Relaxed structures from a DFT study of an adlayer of tmeda on Ni/Si-terminated NiSi(010) (axes b < a < c)

They can include metastable forms and reference structures, such as a clean host or a free molecule. Learned potentials proposed many of the starting structures, and made any amorphous part.

A slab (C12H32N4Ni40Si40), relaxed in rev-vdW-DF2 with the first 32 atoms held:
128
Lattice="11.2008 0 0 -5.6004 10.3126 0 0 0 27.5" pbc="T T F"
Ni 1.742 0.04 6
Ni 7.342 0.04 6
Si -0.473 0.931 6
Si 5.128 0.931 6
Ni 1.058 2.618 6
Ni 6.659 2.618 6
Si 3.273 3.509 6
Si 8.873 3.509 6
Ni 1.742 5.196 6
Ni 7.343 5.196 6
Si -0.473 6.087 6
Si 5.128 6.087 6
Ni 1.058 7.774 6
Ni 6.659 7.774 6
Si -2.328 8.666 6
Si 3.273 8.666 6
Si 2.328 1.647 7.682
Si 7.928 1.647 7.682
Ni -1.058 2.538 7.682
Ni 4.542 2.538 7.682
Si 0.473 4.225 7.682
Si 6.073 4.225 7.682
Ni -1.742 5.117 7.682
Ni 3.858 5.117 7.682
Si -3.273 6.803 7.682
Si 2.328 6.803 7.682
Ni -1.058 7.695 7.682
Ni 4.542 7.695 7.682
Si 0.473 9.382 7.682
Si 6.073 9.382 7.682
Ni -1.742 10.273 7.682
Ni 3.858 10.273 7.682
Si 5.168 0.971 9.305
Ni 1.038 2.624 9.349
Si 3.253 3.518 9.337
Si 8.876 3.528 9.35
Si -0.446 6.071 9.331
Si -2.392 8.653 9.3
Ni 1.71 0.039 9.372
Ni 7.379 0.043 9.361
Si -0.485 0.904 9.383
Ni 6.674 2.645 9.354
Ni 1.75 5.207 9.352
Ni 7.342 5.223 9.363
Si 5.123 6.128 9.363
Ni 1.088 7.781 9.364
Ni 6.635 7.794 9.369
Si 3.324 8.676 9.403
Ni -1.083 7.682 10.901
Si 0.385 9.392 10.93
Ni -1.761 10.295 10.863
Si 7.987 1.637 11.013
Si 2.333 1.674 11
Ni -1.044 2.536 11.026
Ni 4.499 2.572 11.016
Si 0.453 4.244 11.037
Si 6.061 4.22 11.011
Ni -1.733 5.128 11.018
Ni 3.878 5.137 11.01
Si 2.328 6.784 11.05
Si -3.272 6.846 11.089
Ni 4.517 7.707 11.196
Si 6.157 9.276 11.166
Ni 3.923 10.253 11.165
Ni 7.221 0.08 12.456
Ni 6.627 2.607 12.508
Ni 7.374 5.182 12.535
Ni 0.966 7.839 12.48
Ni 1.88 0.096 12.568
Si 5.098 0.886 12.575
Si -0.263 0.959 12.645
Ni 1.113 2.697 12.566
Si 8.773 3.43 12.647
Ni 1.713 5.247 12.595
Si 5.283 6.048 12.623
Si -2.185 8.698 12.648
Si 3.223 3.53 12.711
Si -0.448 6.091 12.673
Si 3.073 8.693 12.727
Ni 6.869 7.799 12.856
H 5.305 9.521 14.589
H 8.91 0.69 14.824
H 1.698 10.218 14.791
N 3.344 8.878 14.894
H 4.966 6.809 15.011
H -0.945 4.095 15.087
H 6.979 5.543 15.065
H 3.426 0.917 15.232
H 1.493 4.778 15.18
H -2.657 6.394 15.158
H 2.918 6.818 15.21
N 6.853 7.655 15.151
H 1.515 7.894 15.229
C 2.709 10.178 15.233
H 5.075 1.568 15.369
C 4.759 8.95 15.361
C 7.508 6.39 15.527
C 2.565 7.8 15.544
H -2.565 8.704 15.529
H -4.01 9.729 15.488
H 1.579 2.312 15.615
C 5.448 7.612 15.593
N 3.536 2.967 15.667
C 4.062 1.617 15.794
H 5.449 3.791 15.774
C -3.624 8.755 15.816
H -0.486 2.606 15.958
H 4.136 4.956 16.03
C -0.779 3.657 16.098
C 2.182 3.007 16.227
C 4.463 3.93 16.242
C 1.541 4.388 16.228
H -0.353 6.337 16.188
H 4.777 9.549 16.289
H 2.639 10.275 16.332
H -1.737 3.675 16.64
H 7.51 6.266 16.631
H 2.638 7.887 16.643
H 5.399 7.327 16.668
H 2.168 5.081 16.812
H 4.103 1.291 16.859
N 0.226 4.383 16.866
H -3.709 8.669 16.919
C -0.221 5.745 17.124
H 2.181 2.621 17.274
H 4.571 3.81 17.345
H -1.187 5.724 17.651
H 0.51 6.263 17.763

A slab (C18H48N6Ni40Si40), relaxed in rev-vdW-DF2 with the first 32 atoms held:
152
Lattice="11.2008 0 0 -5.6004 10.3126 0 0 0 27.5" pbc="T T F"
Ni 1.742 0.04 6
Ni 7.342 0.04 6
Si -0.473 0.931 6
Si 5.128 0.931 6
Ni 1.058 2.618 6
Ni 6.659 2.618 6
Si 3.273 3.509 6
Si 8.873 3.509 6
Ni 1.742 5.196 6
Ni 7.343 5.196 6
Si -0.473 6.087 6
Si 5.128 6.087 6
Ni 1.058 7.774 6
Ni 6.659 7.774 6
Si -2.328 8.666 6
Si 3.273 8.666 6
Si 2.328 1.647 7.682
Si 7.928 1.647 7.682
Ni -1.058 2.538 7.682
Ni 4.542 2.538 7.682
Si 0.473 4.225 7.682
Si 6.073 4.225 7.682
Ni -1.742 5.117 7.682
Ni 3.858 5.117 7.682
Si -3.273 6.803 7.682
Si 2.328 6.803 7.682
Ni -1.058 7.695 7.682
Ni 4.542 7.695 7.682
Si 0.473 9.382 7.682
Si 6.073 9.382 7.682
Ni -1.742 10.273 7.682
Ni 3.858 10.273 7.682
Ni 7.349 5.197 9.338
Si -0.466 6.126 9.333
Si 5.145 6.072 9.335
Ni 1.051 7.798 9.344
Ni 6.661 7.788 9.346
Si 3.262 8.708 9.334
Ni 1.753 0.047 9.389
Ni 7.335 0.055 9.364
Si 5.11 0.945 9.379
Si -0.49 0.953 9.374
Ni 1.066 2.62 9.39
Ni 6.652 2.621 9.371
Si 3.296 3.513 9.376
Si 8.869 3.491 9.357
Ni 1.757 5.2 9.358
Si -2.316 8.672 9.369
Ni 4.544 7.699 10.934
Si 2.402 1.639 11.022
Si 7.941 1.638 11.048
Si 0.418 4.229 10.974
Si 6.061 4.25 11.023
Ni -1.758 5.145 10.958
Si -3.286 6.812 11.021
Si 2.382 6.823 10.976
Si 0.462 9.342 11.033
Si 6.028 9.394 10.998
Ni -1.096 2.544 11.102
Ni 4.539 2.547 11.118
Ni 3.898 5.123 11.058
Ni -1.11 7.7 11.114
Ni -1.712 10.25 11.099
Ni 3.887 10.281 11.1
Ni 1.7 0.092 12.533
Ni 1.106 2.676 12.485
Ni 6.668 2.687 12.54
Ni 1.754 5.219 12.466
Ni 1.107 7.756 12.537
Ni 6.624 7.856 12.533
Ni 1.785 10.305 12.529
Si 5.31 0.886 12.638
Si 8.757 3.627 12.622
Ni 7.269 5.304 12.574
Si -0.346 6.017 12.569
Si -0.408 0.983 12.722
Si 3.222 3.544 12.733
Si 5.133 6.188 12.683
Si 3.258 8.538 12.686
Si -2.463 8.644 12.748
H 8.171 1.624 14.305
H -3.116 6.444 14.622
H 5.733 3.005 14.727
H -1.393 6.13 14.819
H 0.143 7.912 14.778
N 10.131 1.138 14.869
H 4.072 1.414 14.851
H 0.453 2.593 14.878
H 2.782 10.293 14.919
H 2.357 1.857 15.03
H -1.188 3.25 15.009
N 3.705 3.482 14.96
H 1.861 4.492 14.966
H 5.43 4.731 15.012
N -1.95 8.144 14.998
C 8.664 1.032 15.097
H 3.791 6.199 15.056
H 4.924 9.395 15.118
H -0.403 9.577 15.073
C -2.232 6.706 15.242
H 0.719 0.168 15.322
C -0.535 2.43 15.342
C 5.121 3.721 15.305
H -2.827 10.009 15.344
C 3.377 2.101 15.358
C -0.57 8.526 15.356
C 10.856 0.042 15.543
H -3.922 8.618 15.508
C 2.739 4.412 15.636
C -2.91 8.984 15.72
C 3.25 5.811 15.936
H 2.366 6.482 16.05
H 5.52 7.103 16.122
H 7 1.577 16.298
C 8.11 1.545 16.421
H -0.441 2.429 16.442
H 5.286 3.579 16.387
H 0.049 5.735 16.38
H -0.404 8.383 16.437
H 3.472 1.988 16.456
H 10.666 0.075 16.628
H 8.423 2.591 16.576
H 2.403 3.925 16.57
H 8.357 5.195 16.609
C -2.544 6.273 16.671
H -2.716 8.969 16.808
H 2.338 9.236 16.751
H -3.431 6.808 17.038
N 4.132 5.879 17.105
C 4.955 7.076 17.068
H 4.36 8.012 17.138
C -0.341 5.593 17.398
H -0.613 4.517 17.516
N 8.471 0.777 17.615
N -1.473 6.47 17.645
C 2.145 9.827 17.658
H 1.043 9.984 17.735
H 5.664 7.064 17.911
H 0.466 5.823 18.108
H 2.838 4.846 18.413
C 3.42 5.778 18.365
H 2.717 6.63 18.531
H 2.472 9.237 18.527
C 8.211 1.55 18.82
H 8.797 2.48 18.803
H 7.134 1.821 18.929
C -1.97 6.296 19
H -2.361 5.267 19.182
H 4.141 5.766 19.197
H -2.785 7.009 19.196
H 8.506 0.969 19.706
H -1.162 6.485 19.721

A slab (C18H48N6Ni40Si40), relaxed in rev-vdW-DF2 with the first 32 atoms held:
152
Lattice="11.2008 0 0 -5.6004 10.3126 0 0 0 27.5" pbc="T T F"
Ni 1.742 0.04 6
Ni 7.342 0.04 6
Si -0.473 0.931 6
Si 5.128 0.931 6
Ni 1.058 2.618 6
Ni 6.659 2.618 6
Si 3.273 3.509 6
Si 8.873 3.509 6
Ni 1.742 5.196 6
Ni 7.343 5.196 6
Si -0.473 6.087 6
Si 5.128 6.087 6
Ni 1.058 7.774 6
Ni 6.659 7.774 6
Si -2.328 8.666 6
Si 3.273 8.666 6
Si 2.328 1.647 7.682
Si 7.928 1.647 7.682
Ni -1.058 2.538 7.682
Ni 4.542 2.538 7.682
Si 0.473 4.225 7.682
Si 6.073 4.225 7.682
Ni -1.742 5.117 7.682
Ni 3.858 5.117 7.682
Si -3.273 6.803 7.682
Si 2.328 6.803 7.682
Ni -1.058 7.695 7.682
Ni 4.542 7.695 7.682
Si 0.473 9.382 7.682
Si 6.073 9.382 7.682
Ni -1.742 10.273 7.682
Ni 3.858 10.273 7.682
Ni 7.349 5.197 9.338
Si -0.465 6.126 9.332
Si 5.144 6.073 9.336
Ni 1.051 7.798 9.344
Ni 6.661 7.788 9.347
Si 3.262 8.708 9.335
Ni 1.753 0.047 9.389
Ni 7.335 0.056 9.364
Si 5.11 0.944 9.38
Si -0.49 0.953 9.374
Ni 1.067 2.62 9.391
Ni 6.652 2.621 9.372
Si 3.296 3.514 9.376
Si 8.868 3.491 9.356
Ni 1.758 5.2 9.357
Si -2.316 8.672 9.37
Ni 4.543 7.699 10.935
Si 2.403 1.639 11.021
Si 7.941 1.638 11.049
Si 0.418 4.231 10.974
Si 6.061 4.251 11.024
Ni -1.757 5.145 10.956
Si -3.285 6.813 11.02
Si 2.382 6.823 10.977
Si 0.464 9.342 11.035
Si 6.027 9.394 10.997
Ni -1.096 2.545 11.101
Ni 4.54 2.547 11.119
Ni 3.897 5.123 11.058
Ni -1.109 7.7 11.115
Ni -1.711 10.25 11.101
Ni 3.886 10.281 11.1
Ni 1.699 0.091 12.532
Ni 1.107 2.676 12.483
Ni 6.669 2.688 12.541
Ni 1.752 5.22 12.467
Ni 1.106 7.755 12.538
Ni 6.624 7.856 12.532
Ni 1.786 10.306 12.532
Si 5.312 0.888 12.639
Si 8.758 3.629 12.621
Ni 7.27 5.306 12.574
Si -0.349 6.017 12.572
Si -0.409 0.985 12.72
Si 3.223 3.545 12.734
Si 5.132 6.189 12.684
Si 3.257 8.539 12.688
Si -2.463 8.642 12.749
H 8.178 1.664 14.329
H -3.129 6.449 14.634
H 5.737 3.014 14.728
H -1.408 6.125 14.828
H 0.141 7.899 14.778
H 8.376 0.01 14.916
N 10.136 1.149 14.872
H 4.082 1.419 14.858
H 0.465 2.597 14.86
H 2.365 1.857 15.028
H -1.172 3.262 15.009
N 3.708 3.486 14.96
H 1.863 4.497 14.962
H 5.431 4.739 15.012
N -1.951 8.143 14.998
C 8.67 1.055 15.109
H 3.79 6.205 15.06
H 4.916 9.404 15.124
H -0.396 9.568 15.068
C -2.242 6.709 15.25
H 0.721 0.166 15.31
C -0.518 2.439 15.336
C 5.124 3.729 15.305
H -2.821 10.015 15.333
C 3.382 2.106 15.361
C -0.569 8.519 15.353
C 10.858 0.05 15.542
H -3.92 8.629 15.513
C 2.739 4.415 15.635
C -2.905 8.992 15.718
C 3.248 5.815 15.939
H 2.362 6.484 16.052
H 5.516 7.111 16.133
H 7.022 1.616 16.327
C 8.131 1.556 16.445
H -0.409 2.44 16.435
H 5.288 3.589 16.388
H 0.03 5.703 16.388
H -0.403 8.379 16.435
H 3.473 1.995 16.459
H 10.681 0.087 16.63
H 8.469 2.59 16.62
H 2.4 3.927 16.567
H 8.338 5.212 16.632
C -2.551 6.287 16.683
H 2.315 9.241 16.723
H -2.706 8.986 16.805
N 4.127 5.881 17.109
H -3.431 6.834 17.052
C 4.948 7.08 17.077
H 4.352 8.016 17.149
C -0.357 5.582 17.41
H -0.646 4.513 17.546
N 8.477 0.756 17.622
N -1.473 6.482 17.649
C 2.128 9.82 17.639
H 1.028 9.996 17.713
H 5.656 7.067 17.922
H 0.457 5.81 18.113
H 2.833 4.842 18.411
C 3.412 5.776 18.368
H 2.707 6.625 18.534
H 2.438 9.209 18.5
C 8.231 1.509 18.844
H 8.836 2.427 18.847
H 7.16 1.799 18.957
C -1.966 6.338 19.01
H -2.375 5.32 19.211
H 4.132 5.763 19.201
H -2.765 7.071 19.199
H 8.513 0.903 19.717
H -1.15 6.524 19.723

A slab (C18H48N6Ni40Si40), relaxed in rev-vdW-DF2 with the first 32 atoms held:
152
Lattice="11.2008 0 0 -5.6004 10.3126 0 0 0 27.5" pbc="T T F"
Ni 1.742 0.04 6
Ni 7.342 0.04 6
Si -0.473 0.931 6
Si 5.128 0.931 6
Ni 1.058 2.618 6
Ni 6.659 2.618 6
Si 3.273 3.509 6
Si 8.873 3.509 6
Ni 1.742 5.196 6
Ni 7.343 5.196 6
Si -0.473 6.087 6
Si 5.128 6.087 6
Ni 1.058 7.774 6
Ni 6.659 7.774 6
Si -2.328 8.666 6
Si 3.273 8.666 6
Si 2.328 1.647 7.682
Si 7.928 1.647 7.682
Ni -1.058 2.538 7.682
Ni 4.542 2.538 7.682
Si 0.473 4.225 7.682
Si 6.073 4.225 7.682
Ni -1.742 5.117 7.682
Ni 3.858 5.117 7.682
Si -3.273 6.803 7.682
Si 2.328 6.803 7.682
Ni -1.058 7.695 7.682
Ni 4.542 7.695 7.682
Si 0.473 9.382 7.682
Si 6.073 9.382 7.682
Ni -1.742 10.273 7.682
Ni 3.858 10.273 7.682
Si -0.466 0.923 9.347
Ni 1.071 2.621 9.348
Si 8.849 3.514 9.318
Ni 1.771 5.199 9.349
Ni 7.34 5.204 9.339
Si -0.464 6.125 9.342
Ni 1.755 0.04 9.362
Ni 7.345 0.05 9.37
Si 5.101 0.955 9.373
Ni 6.641 2.63 9.351
Si 3.296 3.507 9.372
Si 5.125 6.102 9.37
Ni 1.069 7.794 9.387
Ni 6.659 7.788 9.391
Si -2.319 8.671 9.371
Si 3.297 8.692 9.376
Si 2.343 1.642 11.023
Si 7.976 1.687 10.997
Ni -1.064 2.542 10.963
Si 0.44 4.223 10.956
Si 6.087 4.209 11.039
Ni -1.735 5.104 10.968
Si -3.252 6.771 11.026
Si 2.41 6.792 10.987
Si 0.413 9.4 11.001
Si 6.046 9.424 11.033
Ni 4.513 2.552 11.129
Ni 3.91 5.098 11.074
Ni -1.106 7.71 11.11
Ni 4.535 7.713 11.103
Ni -1.736 10.277 11.085
Ni 3.891 10.293 11.084
Ni 1.085 7.8 12.449
Ni 7.339 0.091 12.463
Ni 1.052 2.693 12.506
Ni 1.748 5.23 12.477
Si -0.34 6.03 12.54
Ni 6.656 7.815 12.496
Ni 1.715 0.108 12.571
Ni 6.73 2.654 12.569
Ni 7.382 5.199 12.569
Si 5.264 0.936 12.65
Si -0.411 1.014 12.697
Si 3.165 3.507 12.743
Si 8.882 3.475 12.7
Si 5.264 6.063 12.66
Si -2.467 8.646 12.743
Si 3.168 8.689 12.7
H 0.047 8.101 14.585
H 8.789 0.558 14.691
H -1.4 6.19 14.714
H 5.483 8.029 14.718
H 5.587 3.352 14.817
H -3.159 6.428 14.842
H 4.176 1.376 14.893
N -2.01 8.203 14.943
N 3.557 8.822 14.916
H 5.427 9.802 14.914
H 2.398 1.575 14.95
N 3.485 3.36 14.954
H 2.304 5.096 15.003
H 4.875 4.947 15.133
H 1.935 7.485 15.149
H -0.527 9.697 15.107
H -3.216 9.914 15.122
H 1.435 3.591 15.214
H 3.554 6.75 15.156
C -2.184 6.763 15.233
H 1.788 9.914 15.203
C 3.354 1.951 15.348
C -0.642 8.617 15.277
C 4.986 8.855 15.256
C 4.799 3.879 15.38
C 2.866 10.063 15.372
H 7.66 2.459 15.496
C 2.345 4.128 15.53
C 2.966 7.61 15.506
H -3.963 8.402 15.591
C -3.04 8.98 15.68
H -0.252 4.774 16.173
H 9.225 2.69 16.309
H -2.109 6.593 16.318
H -0.389 8.356 16.321
H 5.131 8.731 16.346
H 3.388 1.842 16.446
C 8.155 2.512 16.489
H 4.958 3.723 16.462
H 5.996 0.873 16.579
H 2.996 7.65 16.61
H 0.447 2.305 16.729
C 8.758 0.171 16.83
H 9.823 0.445 16.918
H 7.742 3.382 17.027
C 2.368 4.305 17.07
C -2.754 9.326 17.139
C 0.049 5 17.219
H -1.824 9.912 17.207
N 7.979 1.312 17.302
H 2.728 5.317 17.322
H 0.407 6.042 17.253
H 6.934 7.09 17.291
C 6.574 1.015 17.519
H 3.076 3.599 17.534
H 2.976 9.648 17.528
H -3.577 10.01 17.469
C 0.646 2.724 17.744
N 1.081 4.112 17.734
H -0.851 4.926 17.849
N -2.627 8.189 18.049
H 6.476 0.103 18.129
H 6.106 1.848 18.069
H 1.413 2.099 18.227
C -3.889 7.49 18.243
H -0.285 2.638 18.325
H 6.526 8.152 18.678
H 7.463 6.643 18.927
H -1.088 9.08 19.167
C -2.07 8.611 19.325
H -2.722 9.344 19.855
H -1.935 7.738 19.98

A slab (C24H64N8Ni40Si40), relaxed in rev-vdW-DF2 with the first 32 atoms held:
176
Lattice="11.2008 0 0 -5.6004 10.3126 0 0 0 27.5" pbc="T T F"
Ni 1.742 0.04 6
Ni 7.342 0.04 6
Si -0.473 0.931 6
Si 5.128 0.931 6
Ni 1.058 2.618 6
Ni 6.659 2.618 6
Si 3.273 3.509 6
Si 8.873 3.509 6
Ni 1.742 5.196 6
Ni 7.343 5.196 6
Si -0.473 6.087 6
Si 5.128 6.087 6
Ni 1.058 7.774 6
Ni 6.659 7.774 6
Si -2.328 8.666 6
Si 3.273 8.666 6
Si 2.328 1.647 7.682
Si 7.928 1.647 7.682
Ni -1.058 2.538 7.682
Ni 4.542 2.538 7.682
Si 0.473 4.225 7.682
Si 6.073 4.225 7.682
Ni -1.742 5.117 7.682
Ni 3.858 5.117 7.682
Si -3.273 6.803 7.682
Si 2.328 6.803 7.682
Ni -1.058 7.695 7.682
Ni 4.542 7.695 7.682
Si 0.473 9.382 7.682
Si 6.073 9.382 7.682
Ni -1.742 10.273 7.682
Ni 3.858 10.273 7.682
Ni 1.754 0.05 9.334
Ni 7.356 0.049 9.335
Ni 1.052 7.782 9.326
Ni 6.648 7.782 9.325
Si -2.347 8.666 9.319
Si 3.257 8.666 9.325
Si -0.46 0.957 9.354
Si 5.14 0.958 9.355
Ni 1.067 2.635 9.409
Ni 6.669 2.634 9.407
Si 3.287 3.526 9.382
Si 8.889 3.527 9.382
Ni 1.743 5.202 9.38
Ni 7.342 5.201 9.378
Si -0.481 6.082 9.358
Si 5.114 6.083 9.362
Si 2.377 1.596 11.029
Si 7.984 1.596 11.024
Si 0.407 4.263 11.032
Si 6.003 4.26 11.026
Si 2.339 6.849 11.02
Si -3.262 6.851 11.012
Ni -1.071 7.705 10.976
Ni 4.529 7.706 10.987
Si 6.094 9.35 11.009
Si 0.488 9.35 11.004
Ni -1.708 10.24 10.989
Ni 3.898 10.243 10.996
Ni -1.089 2.543 11.115
Ni 4.504 2.542 11.114
Ni -1.737 5.147 11.104
Ni 3.858 5.143 11.11
Ni 6.657 2.636 12.445
Ni 1.055 2.641 12.458
Ni 1.682 5.288 12.519
Ni 7.289 5.286 12.505
Ni 1.787 0.022 12.563
Ni 7.375 0.027 12.555
Si -0.329 0.843 12.611
Si 5.255 0.84 12.606
Ni 1.101 7.838 12.599
Ni 6.701 7.831 12.601
Si 3.129 3.536 12.705
Si 8.734 3.54 12.688
Si -0.441 6.198 12.713
Si 5.17 6.181 12.708
Si -2.327 8.606 12.721
Si 3.275 8.628 12.725
H 5.561 2.792 14.483
H 9.151 1.337 14.627
H -0.047 2.836 14.647
H 3.523 1.332 14.837
N 3.576 3.443 14.791
N 9.141 3.445 14.782
H 3.274 5.51 14.822
H -0.295 4.593 14.867
H 7.362 4.561 14.854
H 1.936 2.124 15.011
H 5.382 4.509 14.984
H 7.579 2.039 15.08
C 5.013 3.488 15.141
H 1.817 4.546 15.119
H -2.351 5.493 15.064
C 8.662 2.113 15.238
C -0.643 3.598 15.175
C 2.994 2.177 15.301
C 2.883 4.637 15.373
C 8.339 4.565 15.364
H -1.09 9.478 15.499
H 2.88 7.501 15.69
H -3.746 6.988 15.892
H 1.115 10.242 15.945
H 0.319 0.792 16.083
H 5.167 3.18 16.187
H 8.933 1.952 16.294
H -0.541 3.467 16.265
H 0.708 6.375 16.259
H 3.119 2.114 16.392
H 4.731 9.861 16.516
C -1.335 9.552 16.572
H 4.306 7.127 16.704
C 3.217 7.291 16.728
H -2.408 9.793 16.656
C -0.068 0.187 16.918
C 8.115 4.513 16.877
C 3.086 4.865 16.883
C 6.483 0.063 17.015
C 7.377 6.82 16.977
H -1.167 8.561 17.037
H 4.163 4.854 17.116
N 5.062 0.301 17.174
H 7.806 3.501 17.183
N 7.047 5.428 17.273
N 2.561 6.145 17.349
C 1.109 6.258 17.292
H 3.013 8.193 17.326
H -4.838 9.841 17.257
H 7.051 0.926 17.399
H -2.138 4.745 17.425
H 6.572 7.468 17.354
H 2.607 4.066 17.474
H -2.87 7.135 17.457
H 1.242 9.467 17.546
H 0.845 2.552 17.692
H 0.649 5.369 17.752
H 0.785 7.141 17.866
N 10.605 1.058 17.961
C 4.682 0.683 18.527
H 3.599 0.899 18.526
C 0.421 1.941 18.504
H 3.414 10.131 18.469
C 6.741 5.256 18.685
H 5.188 1.641 18.759
H 6.433 4.216 18.878
C 9.825 0.356 18.986
H 1.272 1.414 18.991
H 5.912 5.92 18.972
H -3.175 9.527 19.124
H -0.029 2.619 19.247
H 5.525 8.944 19.232
H 7.611 5.484 19.345
H 9.349 1.125 19.619
H 3.871 7.305 19.575
N -1.289 8.767 19.681
H 0.505 9.82 19.657
C -0.574 10.041 19.685
H 2.471 8.394 19.753
C -2.71 8.942 19.928
C 5.016 9.681 19.875
H -3.207 7.962 19.959
C 3.341 7.95 20.29
H 0.348 7.67 20.413
H -5.4 10.23 20.421
H 4.846 0.281 20.643
H -1.239 6.878 20.595
C -0.712 7.843 20.645
N 4.244 8.93 20.864
H -2.911 9.461 20.896
H 2.938 7.311 21.092
H 8.324 0.027 21.472
H -0.781 8.219 21.693
C 3.593 9.762 21.86
H 9.918 0.163 22.28
H 3.222 9.127 22.68

A slab (C24H64N8Ni40Si40), relaxed in rev-vdW-DF2 with the first 32 atoms held:
176
Lattice="11.2008 0 0 -5.6004 10.3126 0 0 0 27.5" pbc="T T F"
Ni 1.742 0.04 6
Ni 7.342 0.04 6
Si -0.473 0.931 6
Si 5.128 0.931 6
Ni 1.058 2.618 6
Ni 6.659 2.618 6
Si 3.273 3.509 6
Si 8.873 3.509 6
Ni 1.742 5.196 6
Ni 7.343 5.196 6
Si -0.473 6.087 6
Si 5.128 6.087 6
Ni 1.058 7.774 6
Ni 6.659 7.774 6
Si -2.328 8.666 6
Si 3.273 8.666 6
Si 2.328 1.647 7.682
Si 7.928 1.647 7.682
Ni -1.058 2.538 7.682
Ni 4.542 2.538 7.682
Si 0.473 4.225 7.682
Si 6.073 4.225 7.682
Ni -1.742 5.117 7.682
Ni 3.858 5.117 7.682
Si -3.273 6.803 7.682
Si 2.328 6.803 7.682
Ni -1.058 7.695 7.682
Ni 4.542 7.695 7.682
Si 0.473 9.382 7.682
Si 6.073 9.382 7.682
Ni -1.742 10.273 7.682
Ni 3.858 10.273 7.682
Ni 7.354 0.049 9.335
Ni 1.756 0.05 9.335
Ni 1.049 7.781 9.324
Ni 6.65 7.782 9.326
Si -2.343 8.668 9.322
Si 3.252 8.665 9.319
Si -0.457 0.958 9.352
Si 5.136 0.96 9.358
Ni 1.068 2.636 9.409
Ni 6.668 2.635 9.409
Si 3.287 3.524 9.384
Si 8.89 3.53 9.383
Ni 1.743 5.201 9.38
Ni 7.342 5.202 9.382
Si -0.481 6.082 9.36
Si 5.114 6.082 9.361
Si 2.373 1.596 11.035
Si 7.991 1.598 11.02
Si 0.417 4.263 11.041
Si 5.995 4.261 11.024
Si 2.337 6.849 11.019
Si -3.256 6.857 11.014
Ni -1.069 7.707 10.984
Ni 4.529 7.707 10.975
Si 0.495 9.343 11.005
Si 6.092 9.353 11.005
Ni -1.707 10.241 10.997
Ni 3.898 10.239 10.985
Ni -1.085 2.545 11.11
Ni 4.497 2.543 11.126
Ni 3.854 5.14 11.113
Ni -1.732 5.15 11.109
Ni 6.661 2.64 12.437
Ni 1.049 2.633 12.469
Ni 1.694 5.294 12.535
Ni 7.283 5.291 12.494
Ni 1.776 0.022 12.565
Ni 7.392 0.023 12.55
Si -0.345 0.835 12.613
Si 5.28 0.84 12.587
Ni 1.112 7.84 12.608
Ni 6.7 7.837 12.596
Si 3.116 3.531 12.726
Si 8.733 3.542 12.678
Si -0.427 6.199 12.711
Si 5.157 6.2 12.701
Si -2.325 8.617 12.736
Si 3.289 8.615 12.731
H 5.623 2.942 14.421
H -0.04 2.803 14.587
H 9.12 1.342 14.661
H 3.848 1.296 14.775
N 3.6 3.398 14.79
N 9.156 3.448 14.763
H 5.297 4.649 14.847
H 2.749 5.334 14.832
H -2.417 5.504 14.839
H -0.256 4.559 14.868
H 2.168 1.851 14.982
H 7.352 4.472 15.02
H 7.554 2.086 15.058
C -0.623 3.559 15.141
C 5.035 3.608 15.078
C 8.634 2.141 15.243
C 3.21 2.046 15.269
C 8.396 4.598 15.336
C 2.779 4.445 15.49
H 1.758 4.049 15.557
H 6.907 6.638 15.664
H 0.367 0.568 15.796
H 3.934 9.688 15.819
H 5.263 3.381 16.131
H 5.972 0.393 16.238
H -0.512 3.381 16.224
H 8.878 1.988 16.307
H 0.875 6.344 16.306
H 3.365 1.975 16.358
H 2.389 7.265 16.486
H -1.095 9.811 16.681
H 4.179 5.506 16.762
C 6.994 6.684 16.76
C 0.479 0.445 16.886
C 8.445 4.751 16.861
C 3.298 4.854 16.888
C 3.975 9.572 16.913
C 1.652 6.663 17.037
H -3.385 7.398 17.005
H -4.466 9.87 17.039
H 6.053 7.1 17.149
H 4.379 8.554 17.111
C -0.2 10.304 17.092
H -1.862 5.354 17.156
H 1 1.327 17.295
N 7.209 5.363 17.341
H 2.948 9.609 17.309
H 8.545 3.77 17.355
N 10.365 0.332 17.498
H 3.632 3.969 17.455
H 6.723 2.234 17.64
H 0.422 9.54 17.599
N 2.321 5.558 17.713
H 0.68 4.148 17.751
H 1.165 7.309 17.785
N 5.007 1.086 17.973
C 1.396 4.687 18.413
H 3.232 0.146 18.505
C 6.148 1.82 18.483
H -1.762 8.358 18.631
C 7.19 5.428 18.795
H 5.878 8.703 18.798
C 10.409 0.289 18.96
C 4.014 0.754 18.988
H 1.954 3.936 18.992
H 6.844 1.2 19.092
H 5.801 2.662 19.103
H 0.797 5.285 19.118
H 6.221 5.819 19.14
H 7.332 4.422 19.217
H -3.214 6.087 19.206
H 9.363 0.266 19.313
H -0.362 1.246 19.306
H 3.521 1.694 19.306
H 4.066 7.243 19.278
H -0.824 7.131 19.503
C -1.356 8.087 19.616
C 5.593 9.41 19.594
H 2.912 8.511 19.781
H -4.666 9.776 20.038
C 3.764 7.879 20.122
N -0.436 9.105 20.098
C 4.503 0.08 20.279
H -2.213 7.928 20.312
N 4.9 8.636 20.626
H 5.217 0.751 20.783
H 3.386 7.221 20.921
H -1.978 10.301 20.966
H 0.722 7.723 21.176
C 0.194 8.674 21.338
H 3.767 10.192 21.607
H 0.93 9.424 21.665
C 4.555 9.427 21.794
H -0.544 8.526 22.16
H 5.451 9.946 22.167
H 4.185 8.763 22.59
